Relaxed structures: Fd-3m Ge(100) on I4/mmm Ca2ZnN2(001)

4 cells of Ge(100) on 5 of Ca2ZnN2(001), with [01-1] along [2-10]; the film is strained by −0.4% and −0.4% in the plane and +0.5% along its normal. The learned potential PET-MAD placed the film on the substrate, for up to three pairs of terminations. DFT then relaxed up to 6 Å on each side of the interface, with the rest of the substrate held and the rest of the film rigid, and the same atoms of each slab alone.

The interface (Ca40Ge64H8N40Zn20), relaxed in r2SCAN+rVV10:
172
Lattice="3.5633 7.1265 0 -7.1265 3.5633 0 0 0 61.44" pbc="T T F"
Ca 0.001 0.002 6.941
Ca -3.562 3.565 6.941
Ca 0.001 3.565 6.941
Ca -3.562 7.128 6.941
Ca 0.001 7.128 6.941
N -1.784 1.784 7.183
N -5.347 5.347 7.183
N -1.784 5.347 7.183
N 1.78 5.347 7.183
N -1.784 8.911 7.183
Zn -1.78 1.784 9.009
Zn -5.344 5.347 9.009
Zn -1.78 5.347 9.009
Zn 1.783 5.347 9.009
Zn -1.78 8.91 9.009
N -1.779 1.78 10.829
N -5.343 5.343 10.829
N -1.779 5.343 10.829
N 1.784 5.343 10.829
N -1.779 8.906 10.829
Ca 0 -0.001 11.032
Ca -3.563 3.562 11.032
Ca 0 3.562 11.032
Ca -3.563 7.126 11.032
Ca 0 7.126 11.032
Ca -1.782 1.782 13.198
Ca -5.345 5.345 13.198
Ca -1.782 5.345 13.198
Ca 1.782 5.345 13.198
Ca -1.782 8.908 13.198
N 0 0 13.411
N -3.563 3.563 13.411
N 0 3.563 13.411
N -3.563 7.127 13.411
N 0 7.127 13.411
Zn 0 0 15.237
Zn -3.563 3.563 15.237
Zn 0 3.563 15.237
Zn -3.563 7.127 15.237
Zn 0 7.127 15.237
N 0 0 17.064
N -3.563 3.563 17.064
N 0 3.563 17.064
N -3.563 7.127 17.064
N 0 7.127 17.064
Ca -1.782 1.782 17.276
Ca -5.345 5.345 17.276
Ca -1.782 5.345 17.276
Ca 1.782 5.345 17.276
Ca -1.782 8.908 17.276
Ca 0 0 19.463
Ca -3.563 3.563 19.463
Ca 0 3.563 19.463
Ca -3.563 7.127 19.463
Ca 0 7.127 19.463
N -1.782 1.782 19.676
N -5.345 5.345 19.676
N -1.782 5.345 19.676
N 1.782 5.345 19.676
N -1.782 8.908 19.676
Zn -1.782 1.782 21.502
Zn -5.345 5.345 21.502
Zn -1.782 5.345 21.502
Zn 1.782 5.345 21.502
Zn -1.782 8.908 21.502
N -1.782 1.782 23.328
N -5.345 5.345 23.328
N -1.782 5.345 23.328
N 1.782 5.345 23.328
N -1.782 8.908 23.328
Ca 0 0 23.541
Ca -3.563 3.563 23.541
Ca 0 3.563 23.541
Ca -3.563 7.127 23.541
Ca 0 7.127 23.541
Ca 1.775 5.339 25.696
Ca -5.364 5.356 25.73
Ca -1.774 5.357 25.747
Ca -1.796 8.9 25.745
N 0 0.008 25.836
Ca -1.779 1.762 25.751
N -3.563 7.129 25.844
N -0.014 3.556 25.869
N -0.01 7.129 25.941
N -3.567 3.563 26.306
Zn -3.573 10.649 27.645
Zn -0.101 3.585 27.682
Zn -3.543 7.058 27.653
Zn -0.02 7.17 27.773
Zn -3.536 3.523 28.134
N -3.566 6.972 29.446
N -3.552 10.604 29.433
N -0.116 3.586 29.484
N 0.005 7.171 29.598
Ca 1.745 5.33 29.734
Ca -5.481 5.461 29.675
Ca -1.981 8.78 29.933
Ca -1.687 5.397 30.001
Ca -1.662 1.635 30.096
N -3.535 3.503 30.07
Ge -3.924 3.738 31.865
Ge -6.26 4.863 32.333
Ge -4.165 8.348 32.427
Ge -2.01 7.275 32.885
Ge -2.163 4.911 33.487
Ge -0.215 8.791 33.511
Ge -5.502 6.716 33.742
Ge -3.697 10.341 33.807
Ge -0.242 4.156 34.988
Ge 1.535 7.734 35.024
Ge -3.756 5.869 35.194
Ge -1.909 9.518 35.218
Ge -1.088 2.367 36.486
Ge 0.669 5.925 36.48
Ge -4.604 4.13 36.636
Ge -2.824 7.683 36.554
Ge 0.716 1.458 37.973
Ge -2.847 3.24 37.973
Ge 2.498 5.021 37.973
Ge -1.065 6.803 37.973
Ge 1.607 3.24 39.395
Ge -1.956 5.021 39.395
Ge 3.389 6.803 39.395
Ge -0.174 8.584 39.395
Ge -0.174 4.13 40.816
Ge -3.738 5.912 40.816
Ge 1.607 7.694 40.816
Ge -1.956 9.475 40.816
Ge -1.065 2.349 42.237
Ge -4.628 4.13 42.237
Ge 0.716 5.912 42.237
Ge -2.847 7.694 42.237
Ge 0.716 1.458 43.658
Ge -2.847 3.24 43.658
Ge 2.498 5.021 43.658
Ge -1.065 6.803 43.658
Ge 1.607 3.24 45.08
Ge -1.956 5.021 45.08
Ge 3.389 6.803 45.08
Ge -0.174 8.584 45.08
Ge -0.174 4.13 46.501
Ge -3.738 5.912 46.501
Ge 1.607 7.694 46.501
Ge -1.956 9.475 46.501
Ge -1.065 2.349 47.922
Ge -4.628 4.13 47.922
Ge 0.716 5.912 47.922
Ge -2.847 7.694 47.922
Ge 0.719 1.461 49.344
Ge -2.844 3.243 49.344
Ge 2.5 5.024 49.344
Ge -1.063 6.806 49.344
Ge 1.612 3.242 50.77
Ge -1.951 5.024 50.77
Ge 3.394 6.805 50.77
Ge -0.169 8.587 50.77
Ge -0.168 4.135 52.185
Ge -3.732 5.917 52.185
Ge 1.613 7.699 52.185
Ge -1.95 9.48 52.185
Ge -1.065 2.357 53.567
Ge -4.628 4.139 53.567
Ge 0.717 5.92 53.567
Ge -2.846 7.702 53.567
H -0.01 1.823 54.52
H -2.132 2.898 54.501
H -3.574 3.605 54.52
H -5.696 4.68 54.501
H 1.771 5.386 54.52
H -0.351 6.462 54.501
H -1.792 7.168 54.52
H -3.914 8.243 54.501

The strained slab of Fd-3m Ge(100) alone (Ge64H8), relaxed in r2SCAN+rVV10:
72
Lattice="3.5633 7.1265 0 -7.1265 3.5633 0 0 0 35.84" pbc="T T F"
Ge -3.484 3.521 6.662
Ge -4.165 8.315 6.663
Ge -5.614 4.585 7.503
Ge -2.035 7.251 7.501
Ge 1.639 3.332 8.29
Ge -2.166 4.942 8.29
Ge 3.304 6.661 8.29
Ge -0.266 8.74 8.29
Ge -0.263 4.137 9.666
Ge 1.519 7.7 9.666
Ge -3.826 5.918 9.872
Ge -2.044 9.482 9.872
Ge -1.145 2.351 11.145
Ge 0.619 5.923 11.146
Ge -4.708 4.133 11.271
Ge -2.945 7.705 11.27
Ge 0.627 1.464 12.64
Ge -2.936 3.246 12.64
Ge 2.409 5.027 12.64
Ge -1.154 6.809 12.64
Ge 1.518 3.246 14.061
Ge -2.045 5.027 14.061
Ge 3.3 6.809 14.061
Ge -0.263 8.591 14.061
Ge -0.263 4.137 15.482
Ge -3.827 5.918 15.482
Ge 1.518 7.7 15.482
Ge -2.045 9.482 15.482
Ge -1.154 2.355 16.903
Ge -4.718 4.137 16.903
Ge 0.627 5.918 16.903
Ge -2.936 7.7 16.903
Ge 0.627 1.464 18.325
Ge -2.936 3.246 18.325
Ge 2.409 5.027 18.325
Ge -1.154 6.809 18.325
Ge 1.518 3.246 19.746
Ge -2.045 5.027 19.746
Ge 3.3 6.809 19.746
Ge -0.263 8.591 19.746
Ge -0.263 4.137 21.167
Ge -3.827 5.918 21.167
Ge 1.518 7.7 21.167
Ge -2.045 9.482 21.167
Ge -1.154 2.355 22.588
Ge -4.718 4.137 22.588
Ge 0.627 5.918 22.588
Ge -2.936 7.7 22.588
Ge 0.63 1.467 24.011
Ge -2.933 3.249 24.011
Ge 2.411 5.031 24.011
Ge -1.152 6.812 24.011
Ge 1.523 3.248 25.436
Ge -2.04 5.03 25.436
Ge 3.305 6.812 25.436
Ge -0.258 8.593 25.436
Ge -0.257 4.141 26.851
Ge -3.821 5.923 26.851
Ge 1.524 7.705 26.851
Ge -2.039 9.486 26.851
Ge -1.154 2.364 28.234
Ge -4.717 4.145 28.234
Ge 0.628 5.927 28.234
Ge -2.935 7.708 28.234
H -0.099 1.83 29.187
H -2.221 2.905 29.167
H -3.663 3.611 29.187
H -5.785 4.686 29.167
H 1.682 5.393 29.187
H -0.44 6.468 29.167
H -1.881 7.174 29.187
H -4.003 8.25 29.167
